Relaxed crystal structures

MnCr2VSe6 (R-3), relaxed in r2SCAN:
{"group": "R-3", "cell": {"a": 6.32, "c": 18.199}, "sites": [["V", "3a", 0, 0, 0], ["Mn", "3b", 0, 0, 0.5], ["Cr", "6c", 0, 0, 0.3278], ["Se", "18f", 0.3376, -0.0034, 0.2549]]}
